Relaxed surfaces of Sr8O7 (Cmme)

Miller indices refer to the conventional cell with roughly a = 10.3 Å, b = 10.4 Å, c = 20.9 Å. A slab's termination, or an adsorbate's site, needn't be the most stable one. Unless it was free, the lattice is the bulk crystal's, which may come from another functional.

A (001) slab with O beyond the crystal's formula (O106Sr120), relaxed in r2SCAN+rVV10:
226
Lattice="7.3228 0 0 0.0275 14.6455 0 0 0 51.8911" pbc="T T F"
Sr 3.675 3.449 7.715
Sr 7.317 3.449 7.715
Sr 3.689 7.537 7.715
Sr 7.331 7.537 7.715
Sr 0.068 0.006 7.789
Sr 3.595 0.005 7.79
Sr 0.089 10.981 7.79
Sr 3.616 10.98 7.789
O 1.833 1.784 7.921
O 5.495 1.787 7.933
O 1.85 9.202 7.921
O 5.511 9.199 7.933
O 1.855 12.816 7.957
O 0.009 3.645 10.323
O 3.665 3.645 10.322
O 0.018 7.341 10.322
O 3.674 7.341 10.323
Sr 1.834 1.828 10.406
Sr 5.495 1.81 10.39
Sr 1.842 5.493 10.376
Sr 5.503 5.493 10.378
Sr 1.849 9.158 10.406
Sr 5.511 9.176 10.39
O 3.689 10.999 10.357
O 7.338 10.999 10.358
Sr 1.855 12.816 10.404
O 3.695 14.632 10.358
O 7.344 14.633 10.356
Sr 5.517 12.816 10.473
Sr 3.671 3.659 12.933
Sr 7.328 3.659 12.934
O 1.841 5.493 12.912
O 5.503 5.493 12.911
Sr 3.678 7.327 12.934
Sr 7.335 7.327 12.933
Sr 0.006 0.005 12.96
Sr 3.656 0.005 12.962
O 1.834 1.832 12.956
O 5.496 1.83 12.963
O 1.849 9.153 12.956
O 5.51 9.155 12.963
Sr 0.027 10.98 12.962
Sr 3.677 10.98 12.96
O 1.855 12.816 12.978
O 5.517 12.816 12.957
O 3.664 0.001 15.511
O 7.321 0.001 15.506
Sr 1.834 1.836 15.507
Sr 5.496 1.834 15.511
O 0.006 3.668 15.495
O 3.67 3.668 15.49
Sr 1.841 5.493 15.498
Sr 5.503 5.493 15.492
O 0.013 7.317 15.49
O 3.677 7.317 15.495
Sr 1.848 9.15 15.507
Sr 5.51 9.151 15.511
O 3.684 10.984 15.506
O 7.342 10.984 15.511
Sr 1.855 12.815 15.52
Sr 5.517 12.815 15.511
O 1.834 1.834 18.051
O 5.496 1.834 18.078
Sr 3.673 3.669 18.054
Sr 7.325 3.669 18.066
O 1.841 5.493 18.068
O 5.503 5.493 18.058
Sr 3.68 7.316 18.066
Sr 7.332 7.316 18.054
O 1.848 9.151 18.051
O 5.51 9.151 18.078
Sr 3.687 10.988 18.061
Sr 7.339 10.988 18.073
O 1.855 12.815 18.084
O 5.516 12.815 18.07
Sr 3.694 14.643 18.073
Sr 7.346 14.643 18.061
Sr 1.834 1.832 20.552
O 3.675 3.67 20.615
O 7.322 3.671 20.648
Sr 5.503 5.492 20.61
O 3.683 7.314 20.648
O 7.33 7.315 20.615
Sr 1.848 9.152 20.552
O 3.689 10.99 20.62
Sr 5.516 12.815 20.615
O 7.343 14.64 20.62
Sr 5.496 1.832 20.654
Sr 1.841 5.492 20.651
Sr 5.509 9.152 20.654
O 7.335 10.991 20.653
Sr 1.855 12.815 20.656
O 3.697 14.639 20.653
Sr 3.716 3.71 23.131
Sr 7.289 7.275 23.131
Sr 3.73 11.031 23.133
Sr 7.303 14.599 23.133
O 5.496 1.832 23.255
Sr 7.319 3.673 23.299
O 1.841 5.492 23.253
O 5.502 5.492 23.251
Sr 3.686 7.312 23.299
O 5.509 9.152 23.256
Sr 7.333 10.994 23.3
O 1.855 12.815 23.258
O 5.516 12.815 23.254
Sr 3.7 14.636 23.3
Sr 5.502 5.492 25.817
Sr 5.516 12.815 25.818
O 3.661 0 25.946
Sr 5.495 1.831 25.946
O 0.007 3.662 25.945
Sr 1.841 5.493 25.946
O 3.675 7.323 25.946
Sr 5.509 9.153 25.945
O 0.021 10.983 25.947
Sr 1.855 12.814 25.946
Sr 1.834 1.831 26.073
Sr 1.848 9.153 26.074
Sr 3.65 0.01 28.591
O 1.834 1.831 28.637
O 5.495 1.831 28.634
Sr 0.017 3.651 28.592
O 1.841 5.493 28.635
Sr 3.665 7.334 28.592
O 1.848 9.153 28.64
O 5.509 9.153 28.638
Sr 0.031 10.973 28.592
O 1.855 12.813 28.636
Sr 0.048 0.047 28.758
Sr 3.62 3.614 28.758
Sr 0.061 7.371 28.76
Sr 3.634 10.936 28.76
O 3.653 0.007 31.238
Sr 5.495 1.83 31.235
O 0.015 3.654 31.238
Sr 1.841 5.493 31.237
O 3.667 7.332 31.243
Sr 5.509 9.153 31.24
O 0.028 10.974 31.244
Sr 1.854 12.813 31.237
O 0.007 0.006 31.272
Sr 1.834 1.83 31.276
O 3.661 3.655 31.272
Sr 5.502 5.493 31.339
O 0.02 7.331 31.276
Sr 1.848 9.153 31.281
O 3.675 10.975 31.276
Sr 5.516 12.813 31.339
Sr 0.005 0.003 33.83
Sr 3.656 0.003 33.818
O 1.834 1.83 33.821
O 5.495 1.83 33.807
Sr 0.011 3.658 33.818
Sr 3.663 3.658 33.83
O 1.841 5.494 33.813
O 5.502 5.494 33.84
Sr 0.018 7.329 33.837
Sr 3.67 7.329 33.825
O 1.848 9.153 33.833
O 5.509 9.153 33.823
Sr 0.025 10.977 33.825
Sr 3.677 10.977 33.837
O 1.854 12.812 33.813
O 5.516 12.811 33.84
O 0.001 -0.001 36.385
O 3.659 -0.001 36.38
Sr 1.834 1.83 36.38
Sr 5.495 1.83 36.371
O 0.008 3.661 36.38
O 3.666 3.661 36.385
Sr 1.841 5.494 36.381
Sr 5.502 5.496 36.384
O 0.014 7.328 36.401
O 3.674 7.328 36.396
Sr 1.847 9.153 36.399
Sr 5.509 9.153 36.393
O 0.021 10.978 36.396
O 3.681 10.978 36.401
Sr 1.854 12.812 36.381
Sr 5.516 12.81 36.384
O 1.834 1.83 38.935
O 5.495 1.83 38.913
Sr 3.674 3.665 38.931
Sr 7.323 3.665 38.93
O 1.84 5.49 38.928
O 5.502 5.492 38.936
O 1.855 12.815 38.928
O 5.516 12.813 38.936
Sr 3.695 14.64 38.93
Sr 7.344 14.64 38.931
Sr 0.015 7.318 38.959
Sr 3.672 7.318 38.957
O 1.847 9.153 38.98
O 5.509 9.153 38.979
Sr 0.023 10.987 38.957
Sr 3.68 10.987 38.959
Sr 1.834 1.83 41.418
O 0.006 0.013 41.535
O 3.655 0.013 41.534
Sr 5.495 1.83 41.487
O 0.012 3.646 41.533
O 3.661 3.647 41.535
Sr 1.839 5.469 41.501
Sr 5.501 5.487 41.485
Sr 1.847 9.153 41.513
Sr 5.509 9.153 41.515
Sr 1.855 12.835 41.501
Sr 5.516 12.818 41.485
O 3.676 7.305 41.568
O 7.332 7.304 41.569
O 3.686 11 41.569
O 7.341 11 41.568
O 5.495 1.83 43.934
O 1.839 5.446 43.958
O 5.5 5.443 43.971
O 1.855 12.859 43.958
O 5.517 12.862 43.97
Sr 3.735 3.665 44.102
Sr 7.262 3.664 44.101
Sr 3.756 14.641 44.101
Sr 7.283 14.64 44.102
Sr 0.019 7.109 44.176
Sr 3.661 7.109 44.176
Sr 0.033 11.196 44.176
Sr 3.676 11.196 44.177

A (001) slab with Sr4O5 beyond the crystal's formula (O54Sr60), relaxed in r2SCAN+rVV10:
114
Lattice="7.3228 0 0 -0.0137 7.3227 0 0 0 51.8911" pbc="T T F"
Sr 3.722 0.061 7.77
Sr 7.261 0.062 7.77
Sr 3.717 3.599 7.77
Sr 7.255 3.601 7.77
O 1.827 1.831 7.933
O 5.489 1.831 7.911
O 5.482 5.492 7.933
O -0.002 3.666 10.348
O 3.65 3.666 10.347
O -0.01 7.319 10.347
O 3.643 7.318 10.348
Sr 1.827 1.831 10.363
Sr 5.489 1.831 10.401
Sr 1.82 5.492 10.443
Sr 5.482 5.492 10.363
Sr 3.665 0.004 12.942
Sr 7.319 0.004 12.941
Sr 3.659 3.657 12.941
Sr 7.312 3.657 12.942
O 1.82 5.492 12.94
O 1.827 1.831 12.967
O 5.489 1.831 12.954
O 5.482 5.492 12.967
Sr 1.827 1.831 15.506
Sr 5.489 1.831 15.504
O -0.005 3.663 15.508
O 3.653 3.663 15.503
Sr 1.82 5.492 15.498
Sr 5.482 5.492 15.506
O -0.012 7.321 15.503
O 3.646 7.321 15.508
O 1.827 1.831 18.082
O 5.489 1.831 18.054
Sr -0.002 3.666 18.067
Sr 3.65 3.666 18.056
O 1.82 5.492 18.067
O 5.482 5.492 18.082
Sr -0.009 7.318 18.056
Sr 3.643 7.318 18.067
Sr 5.489 1.831 20.551
O 3.647 3.669 20.62
Sr 1.82 5.492 20.611
O -0.006 7.315 20.62
Sr 1.827 1.831 20.653
O 0.001 3.67 20.653
Sr 5.482 5.492 20.653
O 3.639 7.314 20.653
Sr 3.607 3.709 23.132
Sr 0.034 7.275 23.132
O 1.827 1.831 23.256
Sr 0.004 3.672 23.298
O 1.82 5.492 23.253
O 5.482 5.492 23.256
Sr 3.637 7.312 23.298
Sr 1.82 5.492 25.818
O 3.661 0 25.946
Sr 1.827 1.831 25.946
O -0.007 3.661 25.946
Sr 5.482 5.492 25.946
Sr 5.489 1.831 26.073
Sr 3.672 0.011 28.593
O 1.827 1.831 28.635
O 5.489 1.831 28.638
Sr 7.305 3.651 28.593
O 5.482 5.492 28.635
Sr 7.275 0.047 28.759
Sr 3.702 3.614 28.759
O 3.67 0.008 31.238
Sr 1.827 1.831 31.238
O 7.308 3.653 31.238
Sr 5.482 5.492 31.238
O 7.315 0.007 31.272
Sr 5.489 1.831 31.28
O 3.662 3.654 31.272
Sr 1.82 5.492 31.34
Sr 3.666 0.005 33.824
Sr 7.318 0.005 33.836
O 1.827 1.831 33.809
O 5.489 1.831 33.824
Sr 3.66 3.656 33.836
Sr 7.311 3.656 33.824
O 1.82 5.492 33.838
O 5.482 5.492 33.809
O 3.663 0.002 36.383
O 7.321 0.002 36.389
Sr 1.827 1.831 36.385
Sr 5.489 1.831 36.393
O 3.656 3.66 36.389
O 7.314 3.66 36.383
Sr 1.82 5.492 36.387
Sr 5.482 5.492 36.385
O 1.827 1.831 38.924
Sr -0.003 3.665 38.949
O 1.82 5.492 38.937
O 5.482 5.492 38.924
Sr 3.644 7.319 38.949
O 5.489 1.831 38.951
Sr 3.65 3.665 38.951
Sr -0.01 7.319 38.951
Sr 5.489 1.831 41.449
O 3.666 0.004 41.544
O 7.319 0.004 41.544
Sr 1.827 1.831 41.528
O 3.659 3.657 41.544
O 7.311 3.657 41.544
Sr 1.82 5.492 41.49
Sr 5.482 5.492 41.528
O 1.827 1.831 43.958
O 1.82 5.492 43.98
O 5.482 5.492 43.958
Sr 0.054 3.722 44.121
Sr 3.592 3.723 44.121
Sr 0.048 7.261 44.121
Sr 3.587 7.262 44.121

A (001) slab with Sr4O3 beyond the crystal's formula (O52Sr60), relaxed in r2SCAN+rVV10:
112
Lattice="7.3228 0 0 -0.0137 7.3227 0 0 0 51.8911" pbc="T T F"
Sr 7.182 0.002 7.735
Sr 3.795 3.659 7.735
Sr 7.175 3.664 7.734
Sr 3.788 7.321 7.734
O 5.489 1.831 7.93
O 5.482 5.492 7.931
O 7.317 0 10.336
O 3.661 3.661 10.336
O 7.31 3.662 10.338
O 3.654 7.322 10.338
Sr 1.827 1.831 10.412
Sr 5.489 1.831 10.407
Sr 1.82 5.492 10.411
Sr 5.482 5.492 10.408
Sr 7.318 0 12.949
O 1.827 1.831 12.935
Sr 3.659 3.661 12.949
O 1.82 5.492 12.933
Sr 3.666 0 12.951
O 5.489 1.831 12.961
Sr 7.311 3.661 12.951
O 5.482 5.492 12.964
Sr 1.827 1.831 15.511
Sr 5.489 1.831 15.509
O -0.003 3.663 15.504
O 3.651 3.663 15.499
Sr 1.82 5.492 15.504
Sr 5.482 5.492 15.515
O -0.01 7.322 15.499
O 3.644 7.321 15.504
O 1.827 1.831 18.075
O 5.489 1.831 18.053
Sr -0.002 3.666 18.071
Sr 3.649 3.666 18.06
O 1.82 5.492 18.066
O 5.482 5.492 18.079
Sr -0.009 7.318 18.06
Sr 3.642 7.318 18.071
Sr 5.489 1.831 20.553
O 3.647 3.668 20.618
Sr 1.82 5.492 20.615
O -0.006 7.316 20.618
Sr 1.827 1.831 20.655
O 0.001 3.669 20.652
Sr 5.482 5.492 20.656
O 3.639 7.315 20.652
Sr 3.607 3.709 23.134
Sr 0.034 7.275 23.134
O 1.827 1.831 23.255
Sr 0.004 3.672 23.3
O 1.82 5.492 23.252
O 5.482 5.492 23.256
Sr 3.637 7.312 23.3
Sr 1.82 5.492 25.817
O 3.661 0 25.946
Sr 1.827 1.831 25.946
O -0.007 3.661 25.946
Sr 5.482 5.492 25.945
Sr 5.489 1.831 26.074
Sr 3.672 0.01 28.591
O 1.827 1.831 28.635
O 5.489 1.831 28.639
Sr 7.305 3.651 28.591
O 5.482 5.492 28.636
Sr 7.275 0.048 28.757
Sr 3.702 3.614 28.757
O 3.67 0.008 31.239
Sr 1.827 1.831 31.236
O 7.308 3.653 31.239
Sr 5.482 5.492 31.236
O 7.315 0.007 31.273
Sr 5.489 1.831 31.276
O 3.662 3.654 31.273
Sr 1.82 5.492 31.338
Sr 3.667 0.005 33.82
Sr 7.318 0.005 33.832
O 1.827 1.831 33.812
O 5.489 1.831 33.825
Sr 3.66 3.657 33.832
Sr 7.311 3.657 33.82
O 1.82 5.492 33.838
O 5.482 5.492 33.816
O 3.665 0.001 36.387
O 7.319 0.001 36.393
Sr 1.827 1.831 36.377
Sr 5.489 1.831 36.387
O 3.658 3.66 36.393
O 7.312 3.66 36.387
Sr 1.82 5.492 36.382
Sr 5.482 5.492 36.38
Sr 0.005 0 38.942
Sr 3.657 0 38.941
O 1.827 1.831 38.927
Sr -0.002 3.661 38.941
Sr 3.65 3.661 38.942
O 1.82 5.492 38.93
O 5.489 1.831 38.958
O 5.482 5.492 38.956
Sr 1.827 1.831 41.484
Sr 5.489 1.831 41.48
Sr 1.82 5.492 41.484
Sr 5.482 5.492 41.479
O 0.006 0 41.555
O 3.655 0.001 41.553
O -0.001 3.661 41.553
O 3.648 3.662 41.555
O 1.827 1.831 43.96
O 1.82 5.492 43.961
Sr 3.521 0.002 44.157
Sr 0.134 3.659 44.157
Sr 3.514 3.664 44.157
Sr 0.127 7.321 44.157

A (001) slab with Sr2O3 beyond the crystal's formula (O108Sr122), relaxed in r2SCAN+rVV10:
230
Lattice="7.3228 0 0 0.0275 14.6455 0 0 0 57.1919" pbc="T T F"
Sr 1.84 5.494 7.837
O 1.841 5.493 10.227
Sr 0.068 0.034 10.409
Sr 3.597 0.033 10.409
Sr 0.016 3.497 10.41
Sr 3.656 3.497 10.411
Sr 0.028 7.489 10.412
Sr 3.668 7.488 10.409
Sr 0.087 10.952 10.409
Sr 3.616 10.952 10.409
O 1.835 1.793 10.625
O 5.495 1.786 10.601
O 1.849 9.193 10.625
O 5.51 9.2 10.601
O 1.855 12.816 10.588
Sr 1.842 5.493 12.918
Sr 5.496 1.806 13.031
O 0.017 3.67 12.981
O 3.659 3.669 12.98
O 0.024 7.316 12.98
O 3.666 7.316 12.981
Sr 5.51 9.18 13.032
O 3.689 10.994 13.021
O 7.338 10.994 13.022
Sr 1.855 12.816 13.026
O 3.696 14.637 13.022
O 7.345 14.637 13.021
Sr 1.834 1.815 13.066
Sr 5.503 5.493 13.064
Sr 1.849 9.171 13.066
Sr 5.517 12.816 13.099
Sr 0.005 0.002 15.6
Sr 3.657 0.002 15.602
O 1.835 1.832 15.619
O 5.496 1.835 15.616
Sr 0.015 3.664 15.573
Sr 3.661 3.664 15.572
O 1.842 5.493 15.555
O 5.503 5.493 15.582
Sr 0.022 7.321 15.572
Sr 3.668 7.321 15.573
O 1.848 9.153 15.619
O 5.51 9.15 15.616
Sr 0.026 10.984 15.602
Sr 3.678 10.984 15.601
O 1.855 12.815 15.63
O 5.517 12.815 15.607
O 0.008 3.669 18.15
O 3.668 3.669 18.144
Sr 1.841 5.493 18.139
Sr 5.503 5.493 18.137
O 0.015 7.316 18.144
O 3.675 7.316 18.15
O 3.665 0 18.167
O 7.32 0 18.161
Sr 1.835 1.834 18.151
Sr 5.496 1.836 18.15
Sr 5.51 9.149 18.15
Sr 1.848 9.151 18.152
O 3.685 10.985 18.161
O 7.341 10.985 18.167
Sr 1.855 12.815 18.163
Sr 5.517 12.815 18.155
O 1.834 1.834 20.705
O 5.496 1.834 20.73
Sr 3.673 3.669 20.699
Sr 7.325 3.669 20.71
O 1.841 5.493 20.72
O 5.503 5.492 20.714
Sr 3.68 7.316 20.71
Sr 7.332 7.316 20.699
O 1.848 9.151 20.705
O 5.51 9.15 20.731
Sr 3.688 10.988 20.706
Sr 7.338 10.988 20.718
O 1.855 12.815 20.737
O 5.516 12.815 20.724
Sr 3.694 14.643 20.718
Sr 7.345 14.643 20.706
Sr 1.834 1.832 23.199
Sr 1.848 9.152 23.199
Sr 5.496 1.833 23.3
O 3.675 3.67 23.268
O 7.322 3.671 23.301
Sr 1.841 5.492 23.297
Sr 5.503 5.492 23.256
O 3.683 7.313 23.302
O 7.33 7.315 23.268
Sr 5.509 9.152 23.3
O 3.689 10.99 23.272
O 7.335 10.991 23.307
Sr 1.855 12.815 23.302
Sr 5.516 12.815 23.261
O 3.698 14.639 23.307
O 7.343 14.64 23.272
Sr 3.717 3.71 25.778
Sr 7.289 7.274 25.778
Sr 3.73 11.032 25.781
Sr 7.302 14.598 25.781
O 5.496 1.832 25.906
Sr 7.319 3.673 25.946
O 1.841 5.492 25.904
O 5.502 5.492 25.904
Sr 3.686 7.311 25.946
O 5.509 9.152 25.907
Sr 7.332 10.995 25.947
O 1.855 12.815 25.909
O 5.516 12.815 25.907
Sr 3.7 14.635 25.947
Sr 5.503 5.492 28.467
Sr 5.516 12.815 28.468
O 3.661 0 28.596
Sr 5.495 1.831 28.596
O 0.007 3.662 28.595
Sr 1.841 5.493 28.596
O 3.675 7.323 28.596
Sr 5.509 9.153 28.596
O 0.021 10.983 28.597
Sr 1.855 12.814 28.596
Sr 1.834 1.831 28.724
Sr 1.848 9.153 28.725
Sr 3.65 0.011 31.245
Sr 0.018 3.651 31.245
Sr 3.664 7.334 31.246
Sr 0.032 10.972 31.246
O 1.834 1.831 31.285
O 5.495 1.831 31.283
O 1.841 5.493 31.285
O 1.848 9.153 31.288
O 5.509 9.153 31.288
O 1.855 12.813 31.286
Sr 0.048 0.048 31.411
Sr 3.62 3.614 31.411
Sr 0.062 7.371 31.414
Sr 3.634 10.935 31.413
O 0.007 0.006 33.919
O 3.653 0.007 33.885
Sr 1.834 1.83 33.931
Sr 5.495 1.83 33.89
O 0.015 3.654 33.885
O 3.661 3.655 33.919
Sr 1.841 5.493 33.892
O 0.02 7.331 33.924
O 3.667 7.332 33.89
Sr 1.848 9.153 33.936
Sr 5.509 9.153 33.895
O 0.028 10.974 33.89
O 3.675 10.975 33.924
Sr 1.854 12.813 33.892
Sr 5.502 5.493 33.993
Sr 5.516 12.813 33.993
Sr 0.005 0.003 36.486
Sr 3.656 0.003 36.474
O 1.834 1.83 36.468
O 5.495 1.83 36.455
Sr 0.012 3.658 36.474
Sr 3.663 3.658 36.486
O 1.841 5.495 36.461
O 5.502 5.494 36.487
Sr 0.018 7.329 36.493
Sr 3.67 7.329 36.481
O 1.848 9.153 36.478
O 5.509 9.153 36.472
Sr 0.025 10.977 36.481
Sr 3.677 10.977 36.493
O 1.854 12.811 36.461
O 5.516 12.812 36.487
O 0.002 0 39.031
O 3.658 0 39.025
Sr 1.834 1.83 39.037
Sr 5.495 1.83 39.029
O 0.009 3.66 39.025
O 3.665 3.661 39.031
Sr 1.841 5.496 39.042
Sr 5.502 5.495 39.04
O 3.676 7.33 39.042
O 7.335 7.33 39.048
O 3.683 10.976 39.048
O 7.342 10.976 39.042
Sr 1.854 12.809 39.042
Sr 5.516 12.811 39.04
Sr 1.847 9.153 39.055
Sr 5.509 9.153 39.053
O 1.834 1.83 41.584
O 5.495 1.83 41.562
Sr 3.672 3.662 41.591
Sr 7.324 3.662 41.59
O 1.84 5.495 41.576
O 5.502 5.492 41.573
Sr 3.682 7.324 41.619
Sr 7.328 7.324 41.62
O 1.847 9.153 41.61
O 5.509 9.153 41.637
Sr 3.689 10.982 41.62
Sr 7.335 10.981 41.619
O 1.854 12.81 41.576
O 5.516 12.814 41.573
Sr 3.693 14.644 41.59
Sr 7.345 14.644 41.591
Sr 1.833 1.83 44.092
Sr 5.501 5.475 44.126
Sr 1.847 9.153 44.128
Sr 5.516 12.83 44.126
O 0.005 0.009 44.171
O 3.655 0.009 44.169
Sr 5.495 1.83 44.166
O 0.012 3.651 44.169
O 3.662 3.651 44.171
Sr 1.84 5.466 44.16
O 3.684 7.329 44.211
O 7.326 7.329 44.212
O 3.691 10.976 44.211
O 7.333 10.976 44.211
Sr 1.855 12.839 44.16
Sr 5.508 9.153 44.273
O 5.495 1.83 46.604
O 1.84 5.446 46.591
O 5.501 5.453 46.567
O 1.855 12.859 46.591
O 5.516 12.852 46.567
Sr 3.735 3.694 46.783
Sr 7.264 3.693 46.783
Sr 3.682 7.157 46.782
Sr 7.322 7.157 46.78
Sr 3.694 11.148 46.781
Sr 7.334 11.148 46.782
Sr 3.753 14.612 46.782
Sr 7.283 14.612 46.783
O 5.509 9.152 46.965
Sr 5.511 9.152 49.355

A (001) slab with Sr6O5 beyond the crystal's formula (O110Sr126), relaxed in r2SCAN+rVV10:
236
Lattice="7.3228 0 0 0.0275 14.6455 0 0 0 57.1919" pbc="T T F"
Sr 1.648 1.636 6.845
Sr 5.573 2.507 7.773
Sr 1.64 5.279 7.757
O 0.465 3.261 7.964
Sr 0.121 0.007 10.348
Sr 3.571 0.005 10.324
O 5.487 1.906 10.284
O 1.831 5.498 10.301
Sr 0.125 3.548 10.417
Sr 0.038 7.486 10.387
Sr 3.647 7.458 10.368
Sr 0.096 10.945 10.381
Sr 3.621 10.936 10.392
Sr 3.55 3.567 10.488
O 1.858 9.18 10.614
O 5.505 9.181 10.588
O 1.859 12.787 10.596
O 1.861 1.757 10.689
O 3.696 0.007 13.018
O 7.302 0.008 13.006
Sr 5.504 1.813 12.95
O 0.012 3.667 13.022
O 3.672 3.675 12.99
Sr 1.833 5.515 12.959
O 0.023 7.314 12.99
O 3.672 7.303 12.973
Sr 5.511 9.175 13.011
O 0.023 10.99 13.014
O 3.689 10.991 13.018
Sr 1.863 12.816 13.013
Sr 1.836 1.792 13.086
Sr 5.513 5.501 13.075
Sr 1.854 9.172 13.053
Sr 5.52 12.816 13.08
Sr 0.001 0.003 15.585
Sr 3.67 0.004 15.586
O 1.84 1.828 15.632
O 5.498 1.836 15.569
Sr 0.014 3.658 15.569
Sr 3.669 3.66 15.565
O 1.846 5.498 15.565
O 5.504 5.498 15.583
Sr 0.022 7.33 15.576
Sr 3.673 7.327 15.573
O 1.853 9.154 15.615
O 5.512 9.152 15.613
Sr 0.028 10.986 15.588
Sr 3.683 10.986 15.589
O 1.858 12.819 15.62
O 5.522 12.815 15.604
Sr 1.838 1.833 18.147
Sr 5.499 1.836 18.138
O 3.675 3.668 18.142
Sr 1.845 5.492 18.134
Sr 5.506 5.494 18.134
O 0.018 7.319 18.146
O 3.678 7.319 18.15
Sr 1.852 9.155 18.147
Sr 5.512 9.154 18.146
Sr 1.858 12.819 18.15
Sr 5.52 12.816 18.147
O 3.672 0.002 18.162
O 7.32 0.003 18.154
O 0.007 3.668 18.153
O 0.023 10.987 18.163
O 3.687 10.987 18.158
O 1.837 1.834 20.705
O 5.498 1.835 20.723
Sr 3.676 3.669 20.694
Sr 7.328 3.669 20.706
O 1.844 5.493 20.72
O 5.505 5.494 20.713
Sr 3.682 7.318 20.707
Sr 7.335 7.318 20.695
O 1.851 9.153 20.703
O 5.512 9.153 20.729
Sr 3.69 10.99 20.701
Sr 7.342 10.99 20.712
O 1.857 12.818 20.732
O 5.519 12.816 20.721
Sr 3.698 14.644 20.711
Sr 7.348 14.644 20.699
Sr 1.836 1.833 23.196
Sr 1.85 9.154 23.196
Sr 5.498 1.833 23.296
O 3.678 3.67 23.265
O 7.324 3.672 23.301
Sr 1.843 5.493 23.294
Sr 5.504 5.493 23.253
O 3.685 7.315 23.301
O 7.332 7.316 23.266
Sr 5.511 9.154 23.297
O 3.691 10.992 23.27
O 7.338 10.993 23.305
Sr 1.857 12.817 23.298
Sr 5.518 12.816 23.257
O 3.7 14.64 23.304
O 7.345 14.641 23.269
Sr 3.717 3.71 25.776
Sr 7.29 7.275 25.777
Sr 3.731 11.032 25.778
Sr 7.303 14.599 25.778
O 5.497 1.832 25.905
Sr 7.32 3.673 25.945
O 1.842 5.493 25.904
O 5.504 5.493 25.904
Sr 3.687 7.312 25.945
O 5.51 9.153 25.906
Sr 7.334 10.995 25.945
O 1.856 12.816 25.907
O 5.517 12.815 25.907
Sr 3.701 14.636 25.945
Sr 5.503 5.492 28.467
Sr 5.516 12.815 28.468
O 3.661 0 28.596
Sr 5.495 1.831 28.596
O 0.007 3.662 28.595
Sr 1.841 5.492 28.596
O 3.675 7.323 28.596
Sr 5.509 9.153 28.596
O 0.021 10.984 28.597
Sr 1.855 12.814 28.596
Sr 1.834 1.831 28.724
Sr 1.848 9.153 28.725
Sr 3.649 0.01 31.246
Sr 0.017 3.65 31.246
Sr 3.663 7.333 31.247
Sr 0.03 10.972 31.247
O 1.833 1.83 31.285
O 5.494 1.83 31.285
O 1.84 5.492 31.286
O 1.847 9.153 31.288
O 5.508 9.153 31.288
O 1.853 12.813 31.287
Sr 0.047 0.047 31.414
Sr 3.619 3.613 31.414
Sr 0.06 7.37 31.415
Sr 3.633 10.935 31.415
O 0.006 0.005 33.923
O 3.65 0.006 33.888
Sr 1.832 1.829 33.935
Sr 5.493 1.829 33.894
O 0.013 3.653 33.887
O 3.659 3.654 33.922
Sr 1.839 5.492 33.895
O 0.018 7.33 33.926
O 3.665 7.331 33.891
Sr 1.846 9.152 33.938
Sr 5.507 9.153 33.897
O 0.027 10.974 33.891
O 3.673 10.975 33.927
Sr 1.852 12.812 33.896
Sr 5.5 5.492 33.996
Sr 5.514 12.813 33.996
Sr 0.003 0.002 36.493
Sr 3.653 0.002 36.481
O 1.831 1.829 36.47
O 5.493 1.828 36.46
Sr 0.009 3.656 36.48
Sr 3.661 3.655 36.491
O 1.838 5.492 36.463
O 5.499 5.492 36.489
Sr 0.015 7.328 36.497
Sr 3.668 7.328 36.485
O 1.845 9.151 36.479
O 5.506 9.152 36.472
Sr 0.023 10.977 36.486
Sr 3.674 10.977 36.498
O 1.852 12.811 36.469
O 5.513 12.812 36.487
Sr 1.83 1.83 39.045
Sr 5.492 1.826 39.042
O 3.663 3.658 39.034
O 7.328 3.659 39.029
Sr 1.838 5.492 39.046
Sr 5.499 5.491 39.045
O 3.672 7.327 39.042
O 7.333 7.326 39.046
O 0.02 10.978 39.039
O 3.675 10.978 39.05
Sr 5.512 12.812 39.045
O 0.031 14.642 39.038
O 3.678 14.643 39.03
Sr 1.845 9.152 39.058
Sr 5.506 9.153 39.058
Sr 1.851 12.809 39.054
O 1.828 1.831 41.588
O 5.492 1.826 41.572
Sr 3.667 3.659 41.603
Sr 7.322 3.66 41.604
O 1.838 5.493 41.579
O 5.497 5.491 41.577
Sr 3.677 7.318 41.619
Sr 7.328 7.315 41.616
O 1.846 9.147 41.609
O 5.504 9.147 41.626
Sr 3.681 10.986 41.627
Sr 7.336 10.987 41.623
O 1.852 12.809 41.622
O 5.51 12.817 41.56
Sr 3.68 14.642 41.606
Sr 7.349 14.642 41.606
Sr 1.83 1.829 44.112
Sr 5.497 5.474 44.139
Sr 1.837 9.144 44.117
Sr 5.514 12.854 44.106
Sr 5.487 1.83 44.179
O 3.661 3.654 44.174
O 7.327 3.655 44.178
Sr 1.839 5.47 44.181
O 3.678 7.342 44.219
O 7.327 7.331 44.202
Sr 5.517 9.13 44.233
O 3.678 10.971 44.202
O 7.338 10.978 44.17
Sr 1.846 12.832 44.241
O 0.048 14.637 44.186
O 3.655 14.638 44.174
O 5.49 12.889 46.503
O 5.491 1.858 46.596
O 1.845 5.464 46.603
O 5.492 5.465 46.578
Sr 3.8 11.078 46.704
Sr 3.73 3.709 46.8
Sr 7.254 3.7 46.811
Sr 3.704 7.188 46.824
Sr 7.312 7.16 46.805
Sr 7.225 11.097 46.775
Sr 7.23 14.638 46.844
O 5.519 9.148 46.89
O 1.864 12.74 46.908
Sr 3.779 14.64 46.868
O 6.885 11.384 49.227
Sr 5.71 9.366 49.435
Sr 1.778 12.139 49.419
Sr 5.703 13.01 50.347
